Relaxed point defects in Ba3Sc2O5Cu2Se2 (I4/mmm)

Each is one defect in a periodic cell, named by the atoms that it adds and removes. Nearby atoms may have rearranged, and its site needn't be the most stable one. Unless it was free, the lattice is the bulk crystal's, which may come from another functional.

O in place of one Cu atom (Ba27Cu17O46Sc18Se18, charge -2, atomic moments summing to 0.9 μB), loosely relaxed in r2SCAN:
126
Lattice="12.5265 0 0 0 12.5265 0 6.2632 6.2632 13.9269" pbc="T T T"
O 0.01 0.023 0.014
O 8.373 0.023 0.018
O 4.164 0.099 0.001
Ba 2.086 2.096 0.022
Ba 6.28 2.1 0.016
O 0.015 4.194 0.002
O 4.157 4.159 0.008
O 8.372 4.186 0.015
Ba 10.446 6.261 0.022
O 8.455 8.34 0.007
O 12.506 8.328 0.01
Ba 10.452 10.459 0.019
Ba 10.443 2.093 0.054
Sc 4.166 8.339 1.946
Sc 4.166 4.184 1.985
Sc 8.345 4.192 2.008
Sc 12.533 4.184 1.984
Sc 8.374 8.346 1.979
Sc 12.532 8.341 1.989
Sc 4.169 12.548 1.973
Sc 8.337 12.519 2.011
Sc 12.541 12.525 2.009
O 8.334 2.094 2.231
O 12.542 2.097 2.239
O 6.25 4.189 2.219
O 10.445 4.191 2.24
O 8.359 6.272 2.248
O 2.088 8.334 2.248
O 6.266 8.336 2.187
O 4.162 10.441 2.183
O 8.349 10.425 2.214
O 12.536 10.427 2.216
O 2.095 12.535 2.243
O 6.246 12.527 2.207
O 10.441 12.515 2.23
O 4.161 2.102 2.277
O 2.083 4.181 2.278
O 4.161 6.264 2.252
O 12.529 6.259 2.284
O 10.452 8.337 2.287
Ba 6.208 10.391 3.912
Ba 2.071 2.099 4.017
Ba 6.241 2.109 3.957
Ba 10.421 2.076 3.975
Ba 10.443 6.243 4.018
Ba 2.084 6.261 3.992
Ba 6.253 6.277 3.962
Ba 2.102 10.429 3.952
Ba 10.452 10.428 3.96
Se 8.176 12.373 5.3
Se 12.616 12.474 5.425
Se 8.288 4.265 5.455
Se 8.343 8.357 5.536
Se 4.17 12.531 5.539
Se 4.192 4.191 5.562
Se 4.174 8.355 5.566
Se 12.531 8.377 5.561
Se 12.58 4.233 5.666
O 10 14.179 6.49
Cu 8.123 14.519 6.792
Cu 6.334 4.191 6.919
Cu 8.396 6.257 6.938
Cu 4.186 10.46 6.934
Cu 8.361 10.478 6.875
Cu 12.534 10.532 6.911
Cu 10.427 12.325 6.859
Cu 6.284 12.527 6.885
Cu 14.58 12.534 6.933
Cu 14.687 4.124 7.001
Cu 4.182 6.275 6.97
Cu 12.462 6.345 7.001
Cu 10.417 8.299 6.967
Cu 6.286 8.385 6.956
Cu 14.604 8.378 6.969
Cu 4.137 14.61 6.992
Cu 11.287 15.426 7.068
Se 6.28 10.464 8.34
Se 10.445 10.451 8.317
Se 6.282 14.624 8.318
Se 6.268 6.29 8.353
Se 10.43 6.301 8.408
Se 14.631 6.289 8.36
Se 14.633 10.444 8.357
Se 14.646 14.601 8.391
Se 10.532 14.699 9.117
Ba 8.363 8.376 9.942
Ba 8.368 12.54 9.936
Ba 16.727 12.54 9.94
Ba 16.731 16.713 9.949
Ba 8.349 16.756 9.946
Ba 12.535 8.378 9.951
Ba 16.72 8.369 9.958
Ba 12.575 12.535 9.954
Ba 12.596 16.768 9.991
O 10.45 8.388 11.641
O 16.738 14.626 11.638
O 8.357 6.3 11.682
O 12.553 6.31 11.706
O 16.721 6.29 11.677
O 6.276 8.371 11.674
O 14.639 8.371 11.678
O 8.362 10.457 11.667
O 12.547 10.451 11.691
O 16.72 10.452 11.674
O 6.28 12.537 11.664
O 10.459 12.522 11.733
O 14.651 12.532 11.685
O 8.347 14.634 11.733
O 6.272 16.721 11.692
O 14.663 16.727 11.706
O 12.59 14.637 11.828
O 10.458 16.763 11.82
Sc 10.449 6.303 11.949
Sc 6.276 10.454 11.95
Sc 10.472 14.648 11.898
Sc 6.275 6.286 11.964
Sc 14.642 6.292 11.973
Sc 14.636 10.45 11.965
Sc 10.45 10.457 11.957
Sc 6.28 14.623 11.959
Sc 14.656 14.624 11.955
Ba 8.377 12.554 13.894
Ba 12.531 12.558 13.906
O 10.419 14.591 13.919
Ba 8.381 16.705 13.903
Ba 12.526 16.7 13.911

O in place of one Sc atom (Ba27Cu18O46Sc17Se18, charge -3), relaxed in r2SCAN:
126
Lattice="12.5265 0 0 0 12.5265 0 6.2632 6.2632 13.9269" pbc="T T T"
Ba 6.262 6.259 0.01
Ba 1.909 1.914 0.173
Ba 10.613 1.912 0.171
Ba 1.913 10.613 0.168
Ba 10.608 10.613 0.169
Sc 12.523 4.261 1.941
Sc 12.523 8.283 1.939
Sc 4.251 12.531 1.938
Sc 8.272 12.532 1.937
Sc 4.162 4.169 1.965
Sc 8.363 4.169 1.965
Sc 4.163 8.371 1.958
Sc 8.363 8.371 1.957
O 12.525 2.311 2.12
O 12.526 10.231 2.117
O 2.301 12.534 2.118
O 10.221 12.536 2.12
O 4.218 2.115 2.233
O 8.306 2.115 2.232
O 2.107 4.229 2.233
O 10.415 4.228 2.236
O 2.108 8.318 2.225
O 6.263 8.339 2.249
O 10.415 8.32 2.228
O 4.218 10.424 2.227
O 8.308 10.425 2.224
O 6.262 4.206 2.254
O 4.196 6.273 2.254
O 8.33 6.273 2.251
O 12.524 6.274 2.419
O 6.262 12.537 2.417
Ba 1.931 1.951 3.803
Ba 10.595 1.952 3.803
Ba 1.936 10.609 3.802
Ba 10.591 10.609 3.803
Ba 6.263 6.271 3.944
Ba 6.26 2.135 3.966
Ba 2.111 6.275 3.965
Ba 10.411 6.275 3.964
Ba 6.264 10.424 3.959
O 12.526 12.535 4.301
Se 4.156 4.194 5.538
Se 8.364 4.197 5.539
Se 12.527 4.234 5.546
Se 4.15 8.414 5.536
Se 8.375 8.417 5.536
Se 12.529 8.408 5.523
Se 4.179 12.561 5.529
Se 8.349 12.559 5.531
Se 12.528 12.584 6.114
Cu 6.253 4.11 6.925
Cu 10.435 4.085 6.93
Cu 14.616 4.086 6.94
Cu 4.183 6.341 6.928
Cu 8.323 6.34 6.922
Cu 12.512 6.37 6.947
Cu 6.254 8.284 6.924
Cu 10.455 8.32 6.929
Cu 14.605 8.306 6.945
Cu 4.18 10.501 6.946
Cu 8.394 10.497 6.945
Cu 6.271 12.424 6.937
Cu 4.113 14.658 6.925
Cu 8.395 14.667 6.929
Cu 12.542 10.309 7.034
Cu 10.242 12.461 7.031
Cu 14.814 12.455 7.017
Cu 12.534 14.861 7.025
Se 6.259 6.224 8.334
Se 10.427 6.225 8.319
Se 14.613 6.223 8.326
Se 6.27 10.387 8.341
Se 6.258 14.568 8.305
Se 10.426 10.386 8.422
Se 14.642 10.387 8.419
Se 10.425 14.594 8.414
Se 14.623 14.588 8.418
Ba 12.526 8.326 9.945
Ba 8.344 12.514 9.941
Ba 16.71 12.514 9.94
Ba 12.525 16.699 9.942
Ba 8.351 8.33 9.963
Ba 16.704 8.33 9.964
Ba 12.526 12.508 9.991
Ba 8.344 16.682 9.959
Ba 16.7 16.681 9.955
O 8.379 6.249 11.613
O 16.67 6.249 11.615
O 12.524 6.252 11.557
O 10.457 8.342 11.62
O 14.594 8.342 11.621
O 6.262 8.37 11.622
O 8.35 10.448 11.616
O 16.699 10.448 11.614
O 6.261 12.518 11.556
O 8.349 14.581 11.62
O 16.698 14.58 11.619
O 6.259 16.661 11.609
O 10.456 16.691 11.612
O 14.591 16.691 11.616
O 12.525 10.425 11.658
O 10.434 12.518 11.656
O 14.614 12.517 11.657
O 12.523 14.604 11.655
Sc 6.261 6.251 11.862
Sc 10.447 6.254 11.919
Sc 14.602 6.253 11.92
Sc 6.262 10.442 11.922
Sc 10.417 10.411 11.942
Sc 14.632 10.411 11.941
Sc 6.26 14.595 11.92
Sc 10.417 14.626 11.936
Sc 14.629 14.626 11.934
O 6.261 6.254 13.746
O 10.589 6.259 13.876
O 14.459 6.261 13.875
Ba 12.523 8.392 13.892
O 10.463 10.466 13.909
O 14.588 10.464 13.909
O 6.258 10.591 13.877
Ba 8.387 12.524 13.892
Ba 16.661 12.524 13.89
O 6.26 14.464 13.877
O 10.465 14.586 13.904
O 14.584 14.586 13.902
Ba 12.524 16.663 13.884

O in place of one Sc atom (Ba27Cu18O46Sc17Se18, charge -5), loosely relaxed in r2SCAN:
126
Lattice="12.5265 0 0 0 12.5265 0 6.2632 6.2632 13.9269" pbc="T T T"
Ba 6.264 6.264 0.001
Ba 1.922 1.919 0.173
Ba 10.604 1.92 0.169
Ba 1.923 10.602 0.175
Ba 10.601 10.6 0.171
Sc 12.527 4.289 1.92
Sc 12.526 8.242 1.921
Sc 4.286 12.526 1.925
Sc 8.242 12.527 1.92
O 12.528 2.348 1.971
Sc 4.153 4.155 1.967
Sc 8.376 4.154 1.964
Sc 4.153 8.375 1.966
Sc 8.375 8.377 1.965
O 12.527 10.184 1.982
O 2.345 12.526 1.979
O 10.182 12.525 1.972
O 4.24 2.109 2.197
O 8.291 2.109 2.198
O 2.108 4.238 2.203
O 10.42 4.238 2.203
O 2.108 8.291 2.196
O 10.419 8.291 2.195
O 4.238 10.418 2.202
O 8.291 10.421 2.201
O 6.265 4.201 2.259
O 4.201 6.265 2.262
O 8.326 6.265 2.259
O 6.264 8.327 2.261
O 12.526 6.266 2.514
O 6.265 12.526 2.511
Ba 1.792 1.788 3.798
Ba 10.734 1.791 3.79
Ba 1.79 10.742 3.797
Ba 10.738 10.742 3.798
O 12.526 12.53 3.837
Ba 6.263 6.263 3.927
Ba 6.262 2.13 3.972
Ba 2.127 6.263 3.973
Ba 10.396 6.264 3.971
Ba 6.264 10.397 3.973
Se 4.141 4.142 5.535
Se 12.518 4.187 5.537
Se 12.534 8.34 5.519
Se 8.377 8.378 5.544
Se 4.187 12.523 5.535
Se 8.343 12.538 5.522
Se 8.364 4.159 5.554
Se 4.153 8.366 5.553
Se 12.526 12.515 6.628
Cu 10.43 4.084 6.938
Cu 14.593 4.081 6.942
Cu 6.244 4.224 6.908
Cu 4.223 6.247 6.91
Cu 8.292 6.278 6.931
Cu 12.511 6.277 6.94
Cu 6.273 8.292 6.928
Cu 10.461 8.421 6.932
Cu 4.086 10.434 6.936
Cu 8.423 10.464 6.931
Cu 6.275 12.512 6.937
Cu 4.082 14.596 6.945
Cu 14.595 8.458 6.959
Cu 8.467 14.602 6.958
Cu 12.524 10.157 7.058
Cu 10.163 12.528 7.057
Cu 14.893 12.508 7.07
Cu 12.505 14.883 7.062
Se 10.412 6.258 8.306
Se 14.63 6.262 8.294
Se 6.258 10.412 8.304
Se 6.265 14.631 8.293
Se 6.252 6.253 8.382
Se 10.358 10.357 8.493
Se 14.688 10.372 8.518
Se 10.378 14.686 8.519
Se 14.68 14.682 8.509
Ba 12.525 8.339 9.932
Ba 8.339 12.524 9.93
Ba 12.526 12.522 9.916
Ba 16.714 12.527 9.931
Ba 12.528 16.715 9.93
Ba 8.335 8.336 9.987
Ba 16.714 8.333 9.988
Ba 8.334 16.714 9.986
Ba 16.712 16.713 9.985
O 12.525 6.263 11.494
O 6.263 12.527 11.494
O 10.457 8.348 11.639
O 14.594 8.347 11.638
O 8.347 10.459 11.639
O 16.704 10.457 11.637
O 8.348 14.594 11.639
O 12.526 14.625 11.647
O 16.702 14.593 11.64
O 6.26 16.662 11.645
O 10.457 16.703 11.636
O 14.592 16.703 11.638
O 8.385 6.262 11.652
O 16.664 6.261 11.653
O 6.261 8.385 11.66
O 12.526 10.427 11.651
O 10.427 12.526 11.65
O 14.624 12.526 11.65
Sc 6.261 6.256 11.895
Sc 10.466 6.261 11.928
Sc 14.583 6.261 11.927
Sc 10.425 10.426 11.925
Sc 14.628 10.425 11.923
Sc 6.261 10.468 11.927
Sc 6.261 14.584 11.924
Sc 10.426 14.628 11.924
Sc 14.625 14.627 11.924
O 6.262 6.254 13.757
O 10.711 6.26 13.866
O 14.336 6.262 13.864
Ba 12.526 8.418 13.889
O 10.478 10.481 13.902
O 14.574 10.48 13.899
O 6.261 10.724 13.864
Ba 8.418 12.531 13.891
Ba 16.632 12.53 13.89
O 6.262 14.348 13.863
O 10.482 14.574 13.901
O 14.571 14.576 13.9
Ba 12.526 16.633 13.889

O in place of one Sc atom (Ba27Cu18O46Sc17Se18, charge -4, atomic moments summing to 0.8 μB), loosely relaxed in r2SCAN:
126
Lattice="12.5265 0 0 0 12.5265 0 6.2632 6.2632 13.9269" pbc="T T T"
Ba 1.918 1.917 0.181
Ba 10.609 1.917 0.177
Ba 1.918 10.608 0.179
Ba 10.609 10.608 0.177
Sc 12.526 4.265 1.936
Sc 12.527 8.262 1.933
Sc 4.265 12.526 1.936
Sc 8.262 12.528 1.932
Sc 4.16 4.161 1.963
Sc 8.37 4.16 1.96
Sc 4.16 8.37 1.96
Sc 8.371 8.372 1.958
O 12.528 2.318 2.054
O 12.528 10.209 2.052
O 2.318 12.528 2.056
O 10.209 12.528 2.051
O 4.225 2.11 2.22
O 8.304 2.11 2.218
O 2.11 4.225 2.221
O 10.417 4.224 2.221
O 2.11 8.302 2.217
O 10.419 8.303 2.218
O 4.225 10.417 2.221
O 8.304 10.42 2.22
O 6.265 4.199 2.257
O 4.199 6.266 2.257
O 8.33 6.266 2.253
O 6.266 8.33 2.254
O 12.527 6.264 2.465
O 6.264 12.527 2.465
Ba 1.872 1.874 3.803
Ba 10.656 1.874 3.802
Ba 1.872 10.656 3.801
Ba 10.657 10.658 3.799
Ba 6.265 6.265 3.93
Ba 6.264 2.122 3.969
Ba 2.121 6.264 3.969
Ba 10.404 6.263 3.968
Ba 6.263 10.405 3.967
O 12.527 12.529 3.985
Se 4.146 4.147 5.533
Se 12.525 4.18 5.54
Se 8.378 8.379 5.541
Se 12.532 8.35 5.525
Se 4.18 12.526 5.539
Se 8.35 12.533 5.526
Se 8.364 4.159 5.552
Se 4.156 8.366 5.55
Se 12.52 12.52 6.295
Cu 10.438 4.085 6.932
Cu 14.597 4.089 6.938
Cu 6.246 4.215 6.916
Cu 4.214 6.248 6.918
Cu 8.293 6.277 6.933
Cu 12.512 6.276 6.939
Cu 6.274 8.293 6.931
Cu 10.457 8.406 6.926
Cu 14.593 8.434 6.944
Cu 4.087 10.44 6.93
Cu 8.406 10.459 6.926
Cu 6.274 12.513 6.938
Cu 4.089 14.598 6.94
Cu 8.443 14.596 6.945
Cu 12.509 10.206 7.064
Cu 10.207 12.51 7.064
Cu 14.834 12.528 7.056
Cu 12.527 14.834 7.056
Se 10.416 6.254 8.305
Se 14.625 6.261 8.3
Se 6.253 10.417 8.304
Se 6.263 14.626 8.297
Se 6.252 6.254 8.377
Se 10.383 10.383 8.464
Se 14.651 10.4 8.469
Se 10.402 14.65 8.473
Se 14.654 14.654 8.481
Ba 12.525 8.338 9.934
Ba 8.338 12.525 9.933
Ba 12.525 12.525 9.914
Ba 16.714 12.528 9.931
Ba 12.527 16.715 9.93
Ba 8.342 8.342 9.978
Ba 16.705 8.344 9.975
Ba 8.345 16.705 9.974
Ba 16.705 16.706 9.973
O 12.526 6.263 11.53
O 6.262 12.528 11.529
O 8.383 6.262 11.64
O 16.669 6.263 11.638
O 10.459 8.35 11.635
O 6.261 8.383 11.642
O 14.593 8.35 11.634
O 12.527 10.435 11.644
O 8.349 10.46 11.635
O 16.703 10.46 11.632
O 10.434 12.527 11.644
O 14.618 12.527 11.644
O 8.35 14.595 11.634
O 12.527 14.62 11.642
O 16.703 14.595 11.634
O 6.262 16.669 11.636
O 10.458 16.703 11.631
O 14.593 16.704 11.633
Sc 6.262 6.262 11.889
Sc 10.457 6.262 11.929
Sc 14.595 6.262 11.928
Sc 10.426 10.427 11.927
Sc 14.628 10.427 11.925
Sc 6.262 10.458 11.929
Sc 6.262 14.596 11.928
Sc 10.427 14.628 11.925
Sc 14.627 14.628 11.924
O 6.263 6.261 13.759
O 10.646 6.261 13.875
O 14.403 6.263 13.873
Ba 12.526 8.401 13.891
O 10.475 10.477 13.901
O 14.579 10.475 13.899
O 6.262 10.651 13.875
Ba 8.401 12.527 13.891
Ba 12.528 12.528 13.923
Ba 16.651 12.527 13.889
O 6.263 14.406 13.873
O 10.476 14.58 13.899
O 14.58 14.582 13.898
Ba 12.526 16.652 13.889

Se in place of one Ba atom (Ba26Cu18O45Sc18Se19, charge -2), loosely relaxed in r2SCAN:
126
Lattice="12.5265 0 0 0 12.5265 0 6.2632 6.2632 13.9269" pbc="T T T"
O 8.406 4.011 0.029
O 4.095 4.101 0.002
O 12.512 4.154 0
Ba 10.414 6.247 0.002
O 4.01 8.407 0.036
O 8.473 8.481 0.031
Sc 4.155 4.15 1.967
Sc 8.338 4.15 1.978
Sc 12.512 4.154 1.989
Sc 4.146 8.344 1.991
Sc 8.349 8.35 1.97
Sc 12.505 8.343 1.979
Sc 4.161 12.507 1.989
Sc 8.332 12.499 1.961
Sc 12.517 12.518 1.98
O 6.245 4.149 2.245
O 4.147 6.243 2.25
O 8.346 6.249 2.216
O 6.249 8.341 2.214
O 6.252 12.505 2.215
O 10.424 12.511 2.232
O 4.156 2.068 2.277
O 8.335 2.054 2.26
O 12.514 2.072 2.274
O 2.071 4.145 2.285
O 10.425 4.157 2.276
O 12.512 6.25 2.264
O 2.055 8.35 2.299
O 10.433 8.344 2.304
O 4.155 10.426 2.279
O 8.343 10.431 2.289
O 12.512 10.43 2.256
O 2.072 12.513 2.265
Ba 6.264 2.039 3.937
Ba 6.259 6.247 3.929
Ba 2.072 6.253 3.926
Ba 2.089 2.058 4.03
Ba 10.386 2.06 3.952
Ba 10.412 6.26 3.961
Ba 2.079 10.445 4.006
Ba 6.266 10.427 3.974
Ba 10.41 10.437 3.987
Se 8.336 4.158 5.513
Se 12.488 4.218 5.492
Se 4.172 8.304 5.498
Se 12.524 8.337 5.545
Se 4.231 12.457 5.502
Se 12.448 12.523 5.47
Se 4.18 4.159 5.61
Se 8.34 8.322 5.617
Se 8.332 12.489 5.557
Cu 12.132 14.653 6.713
Cu 4.556 14.503 6.822
Cu 10.413 4.265 6.949
Cu 14.552 4.523 6.854
Cu 4.095 6.298 6.945
Cu 14.619 8.28 6.949
Cu 4.278 10.386 6.938
Cu 6.29 12.515 6.938
Cu 8.268 14.54 6.929
Cu 6.343 4.096 6.961
Cu 8.366 6.188 6.973
Cu 12.517 6.277 6.965
Cu 6.2 8.394 6.957
Cu 10.477 8.489 6.971
Cu 8.429 10.448 6.988
Cu 12.464 10.365 7.01
Cu 13.956 12.417 7.303
Se 14.835 14.784 7.757
Cu 11.56 12.598 8.06
Se 6.236 6.245 8.327
Se 14.702 10.322 8.279
Se 10.288 14.688 8.315
Se 10.451 6.318 8.36
Se 14.576 6.302 8.448
Se 6.291 10.444 8.389
Se 10.454 10.5 8.458
Se 6.297 14.599 8.463
Se 13.503 13.548 9.463
Ba 16.614 12.511 9.942
Ba 16.675 16.674 9.933
Ba 16.704 8.346 9.965
Ba 8.347 8.356 9.954
Ba 12.529 8.417 9.99
Ba 8.395 12.529 9.962
Ba 12.498 16.619 9.957
Ba 8.341 16.709 9.966
O 14.622 8.319 11.65
O 16.697 10.422 11.632
O 16.677 14.605 11.591
O 10.414 16.702 11.637
O 14.599 16.679 11.58
O 16.693 6.239 11.662
O 8.332 6.259 11.663
O 12.508 6.251 11.656
O 6.251 8.336 11.671
O 10.414 8.334 11.655
O 8.33 10.422 11.651
O 6.244 12.515 11.662
O 8.314 14.625 11.651
O 6.234 16.696 11.667
Sc 14.591 6.235 11.912
Sc 6.248 6.251 11.939
Sc 10.432 6.254 11.936
Sc 6.25 10.438 11.931
O 12.524 10.355 11.882
Sc 10.462 10.467 11.93
O 10.338 12.527 11.885
Sc 6.234 14.596 11.92
Sc 14.582 10.454 11.979
Sc 10.441 14.585 11.981
Sc 14.559 14.558 11.975
O 14.708 12.491 12.106
O 12.486 14.698 12.084
Ba 12.501 12.512 13.8
Ba 8.347 8.347 13.908
Ba 12.516 8.347 13.899
Ba 16.678 8.33 13.902
Ba 8.348 12.516 13.895
O 18.753 14.607 13.918
Ba 8.331 16.685 13.921
Ba 12.505 16.671 13.925
Ba 16.69 16.693 13.901
O 14.608 18.744 13.902
O 6.26 18.786 13.923
O 10.404 18.773 13.925

Se in place of one Ba atom (Ba26Cu18O45Sc18Se19, charge -4), relaxed in r2SCAN:
126
Lattice="12.5265 0 0 0 12.5265 0 6.2632 6.2632 13.9269" pbc="T T T"
O 12.515 0.028 0.015
Ba 2.09 2.081 0.009
Ba 10.441 2.095 0.004
O 4.074 4.016 0.023
O 8.448 4.029 0.018
O 3.949 8.488 0.016
O 8.589 8.49 0.02
Ba 6.264 10.476 0.018
Sc 4.152 8.377 1.943
Sc 4.157 4.161 1.982
Sc 8.368 4.162 1.981
Sc 12.536 4.174 1.994
Sc 8.384 8.384 1.951
Sc 12.533 8.373 1.968
Sc 4.172 12.539 1.973
Sc 8.366 12.534 1.985
Sc 12.525 12.542 2.011
O 6.266 8.374 2.141
O 6.263 4.173 2.169
O 4.159 6.276 2.165
O 8.372 6.278 2.159
O 12.532 6.281 2.223
O 12.529 10.452 2.244
O 2.09 12.542 2.246
O 6.265 12.541 2.195
O 4.149 2.08 2.283
O 8.375 2.082 2.277
O 12.532 2.096 2.286
O 2.082 4.169 2.288
O 10.452 4.168 2.265
O 2.075 8.377 2.302
O 10.465 8.382 2.298
O 4.17 10.459 2.256
O 8.366 10.458 2.278
O 10.441 12.54 2.262
Ba 6.253 2.086 3.908
Ba 2.096 6.281 3.936
Ba 6.258 6.301 3.875
Ba 10.441 6.28 3.901
Ba 6.259 10.447 3.92
Ba 2.114 10.464 3.969
Ba 10.428 10.46 4.024
Ba 2.09 2.092 4.098
Ba 10.447 2.091 4.086
Se 4.232 4.238 5.424
Se 8.279 4.262 5.389
Se 12.52 4.277 5.439
Se 8.284 12.53 5.434
Se 12.549 12.469 5.424
Se 8.33 8.347 5.513
Se 12.543 8.341 5.504
Se 4.196 8.351 5.529
Se 4.24 12.499 5.472
Cu 10.438 4.486 6.817
Cu 12.735 10.427 6.82
Cu 8.039 14.58 6.786
Cu 6.259 4.051 6.876
Cu 14.563 4.352 6.867
Cu 4.125 6.237 6.908
Cu 12.479 6.246 6.916
Cu 8.448 6.252 6.898
Cu 10.482 8.068 6.86
Cu 14.611 8.391 6.94
Cu 6.282 8.486 6.948
Cu 4.277 10.468 6.922
Cu 8.14 10.554 6.864
Cu 6.257 12.567 6.894
Cu 4.46 14.57 6.862
Cu 11.778 13.604 7.359
Cu 13.863 12.6 7.782
Se 14.915 14.771 8.009
Se 10.065 14.949 7.989
Se 10.217 10.141 8.13
Se 6.268 6.263 8.254
Se 14.591 6.32 8.349
Se 14.732 10.413 8.334
Se 6.254 10.493 8.437
Se 10.458 6.266 8.477
Se 6.279 14.6 8.469
Cu 11.776 11.574 8.777
Ba 12.524 16.547 9.839
Ba 8.546 12.562 9.898
Ba 16.593 12.576 9.948
Se 12.482 13.336 9.889
Ba 8.337 16.713 9.948
Ba 16.691 16.695 9.915
Ba 8.327 8.331 9.964
Ba 16.708 8.347 9.953
Ba 12.525 8.422 9.962
O 12.531 6.267 11.635
O 10.424 8.332 11.624
O 14.632 8.33 11.624
O 8.351 10.427 11.599
O 16.717 10.427 11.623
O 6.278 12.53 11.63
O 8.354 14.625 11.596
O 16.716 14.636 11.615
O 10.452 16.696 11.597
O 14.604 16.694 11.574
O 8.343 6.256 11.695
O 16.705 6.254 11.66
O 6.257 8.345 11.671
O 6.259 16.714 11.691
Sc 10.461 6.249 11.91
Sc 14.6 6.245 11.915
O 12.53 10.321 11.947
Sc 6.274 10.463 11.914
Sc 6.275 14.601 11.903
Sc 6.256 6.266 11.965
Sc 10.462 10.463 11.978
Sc 14.597 10.468 11.968
Sc 10.507 14.573 11.975
Sc 14.561 14.577 11.983
O 10.292 12.508 12.095
O 14.766 12.514 12.068
O 12.536 14.752 12.325
Ba 12.53 12.499 13.838
O 10.429 6.266 13.905
Ba 12.532 8.36 13.905
O 6.28 10.425 13.917
Ba 8.353 12.536 13.909
Ba 16.705 12.532 13.91
O 6.276 14.627 13.904
Ba 8.343 16.716 13.884
Ba 16.724 16.71 13.894
O 14.638 18.781 13.911

Se in place of one Ba atom (Ba26Cu18O45Sc18Se19, charge -3, atomic moments summing to 0.8 μB), relaxed in r2SCAN:
126
Lattice="12.5265 0 0 0 12.5265 0 6.2632 6.2632 13.9269" pbc="T T T"
O 8.438 3.951 0.039
O 4.065 4.087 0.009
Ba 10.445 6.257 0.034
O 3.957 8.425 0.041
O 8.517 8.541 0.046
Ba 6.253 10.433 0.021
Sc 8.362 4.137 1.981
Sc 12.518 4.15 1.987
Sc 4.156 4.152 1.977
Sc 4.141 8.358 1.99
Sc 8.37 8.371 1.973
Sc 12.516 8.357 1.982
Sc 4.168 12.515 1.974
Sc 8.347 12.513 1.966
Sc 12.529 12.525 1.98
O 6.26 4.154 2.203
O 4.155 6.254 2.212
O 8.367 6.255 2.183
O 6.259 8.353 2.178
O 12.523 10.44 2.248
O 2.085 12.52 2.246
O 6.261 12.517 2.207
O 10.438 12.519 2.23
O 4.163 2.07 2.262
O 8.359 2.054 2.296
O 12.525 2.074 2.278
O 2.072 4.15 2.279
O 10.442 4.155 2.292
O 12.52 6.255 2.252
O 2.057 8.359 2.312
O 10.45 8.355 2.319
O 4.165 10.438 2.274
O 8.358 10.449 2.304
Ba 6.271 2.056 3.94
Ba 2.081 6.259 3.926
Ba 6.283 6.259 3.907
Ba 2.106 2.063 4.043
Ba 10.418 2.056 4.009
Ba 10.424 6.262 3.962
Ba 6.278 10.436 3.964
Ba 2.092 10.452 4.021
Ba 10.424 10.451 4.004
Se 4.239 4.216 5.468
Se 8.333 4.176 5.501
Se 12.512 4.199 5.476
Se 4.212 8.298 5.455
Se 12.527 8.337 5.537
Se 4.242 12.483 5.452
Se 8.318 12.499 5.544
Se 12.504 12.508 5.47
Se 8.345 8.319 5.566
Cu 14.629 4.48 6.822
Cu 4.414 14.546 6.808
Cu 6.289 4.088 6.939
Cu 10.463 4.279 6.927
Cu 8.387 6.191 6.949
Cu 12.525 6.25 6.933
Cu 4.087 6.283 6.933
Cu 14.671 8.225 6.905
Cu 6.241 8.417 6.932
Cu 10.468 8.406 6.934
Cu 4.302 10.415 6.878
Cu 6.25 12.548 6.912
Cu 8.224 14.562 6.915
Cu 12.371 14.604 6.859
Cu 8.359 10.442 6.951
Cu 12.467 10.463 6.97
Cu 13.858 12.605 7.556
Se 14.795 14.825 7.893
Se 14.718 10.314 8.136
Cu 11.472 12.57 8.249
Se 10.286 14.702 8.231
Se 6.233 6.258 8.298
Se 10.461 6.293 8.37
Se 14.564 6.275 8.426
Se 10.387 10.432 8.381
Se 6.265 10.462 8.377
Se 6.25 14.599 8.422
Se 13.177 12.961 9.834
Ba 8.345 8.354 9.941
Ba 16.679 8.357 9.938
Ba 8.393 12.539 9.949
Ba 16.542 12.536 9.91
Ba 12.533 16.513 9.942
Ba 8.344 16.694 9.944
Ba 16.666 16.677 9.926
Ba 12.534 8.447 9.961
O 12.514 6.247 11.614
O 8.333 6.256 11.648
O 10.414 8.334 11.639
O 14.615 8.33 11.627
O 8.319 10.423 11.636
O 16.68 10.435 11.601
O 6.238 12.52 11.643
O 8.309 14.625 11.631
O 16.671 14.603 11.588
O 10.416 16.692 11.613
O 14.601 16.679 11.592
O 16.691 6.248 11.657
O 6.241 8.342 11.653
O 6.234 16.7 11.664
Sc 10.448 6.246 11.907
Sc 14.583 6.242 11.901
Sc 6.249 6.257 11.93
Sc 6.235 10.45 11.917
Sc 10.455 10.469 11.945
O 10.316 12.527 11.926
Sc 6.227 14.594 11.915
O 12.513 10.33 11.957
Sc 14.572 10.483 12.002
Sc 14.547 14.547 12.007
Sc 10.445 14.583 11.999
O 12.483 14.741 12.201
O 14.742 12.504 12.285
Ba 12.492 12.511 13.849
O 6.267 6.271 13.915
Ba 8.351 8.346 13.902
Ba 16.687 8.326 13.895
Ba 12.516 8.354 13.903
O 18.769 10.413 13.918
Ba 8.344 12.514 13.902
O 18.762 14.614 13.915
Ba 8.33 16.699 13.909
Ba 16.698 16.71 13.888
O 10.416 18.772 13.904
O 14.609 18.766 13.899
